Computed properties of Au3O4 (P21/c)

The starting structure is a guess, made by putting other elements into another crystal's structure, and relaxing or resizing it with learned potentials.

How was it computed?
We optimised the atoms and lattice with plane-wave r2SCAN in our DFT code, keeping the symmetry. We then ran the hybrid HSE06 (our DFT code) on the result. For comparison we relaxed it with PBEsol (our DFT code).

Computing times, on virtual CPUs of a shared AMD EPYC server
Method | k-points | One run
r2SCAN (our DFT code) | 9×4×6 | 2.2 min on 1 CPU
r2SCAN (VASP) | 9×4×6 | not given
PBEsol (our DFT code) | 9×4×6 | 79 s on 1 CPU
r2SCAN+rVV10 (our DFT code) | 9×4×6 | 86 s on 1 CPU
r2SCAN-L (VASP) | 9×4×6 | not given
HSE06 (our DFT code) | 9×4×6 | 82 s on 8 CPUs
HSEsol (our DFT code) | 9×4×6 | 88 s on 8 CPUs
One run is the wall time to compute the 14-atom cell from scratch, at fixed geometry with those k-points, plus any analysis of its bands, orbitals and charges, which differs between methods.

HSE06 tends to make a metal's bands too wide and its moments too large, so a GGA is often nearer to measurement. The density of states is a broadened average over interpolated bands, and can be 20% or more from the value at the Fermi level itself.

What does the calculation predict?
Property | r2SCAN | HSE06 | PBEsol
Formation energy (eV/atom) | −0.087 | n/a | −0.075
Volume per atom (Å³) | 14.00 | n/a | 13.82
Bulk modulus (GPa) | n/a | n/a | 82
Density of states within 0.4 eV of E_F (states/eV per atom) | 0.36 | 0.29 | 0.38
Shear modulus (GPa) | n/a | n/a | 29

It has no band gap in r2SCAN, and the states at the Fermi level are mainly Au d and O p. It has none in HSE06 or HSEsol either.

What is known of its stability?
At 0 K, PBEsol finds no imaginary vibration at the zone centre.

Where are the atoms?
The crystal is monoclinic (P21/c). Its primitive cell in POSCAR format:
Au3O4
1.0
3.9301 0 -0.0412
0 9.1006 0
-1.4942 0 5.4965
O Au
8 6
Direct
0.0629 0.6904 0.3332
0.9371 0.3096 0.6668
0.9371 0.1904 0.1668
0.0629 0.8096 0.8332
0.4471 0.5449 0.7715
0.5529 0.4551 0.2285
0.5529 0.0449 0.7285
0.4471 0.9551 0.2715
0 0.5 0.5
0 0 0
0.2828 0.6375 0.0536
0.7172 0.3624 0.9464
0.7172 0.1376 0.4464
0.2828 0.8624 0.5536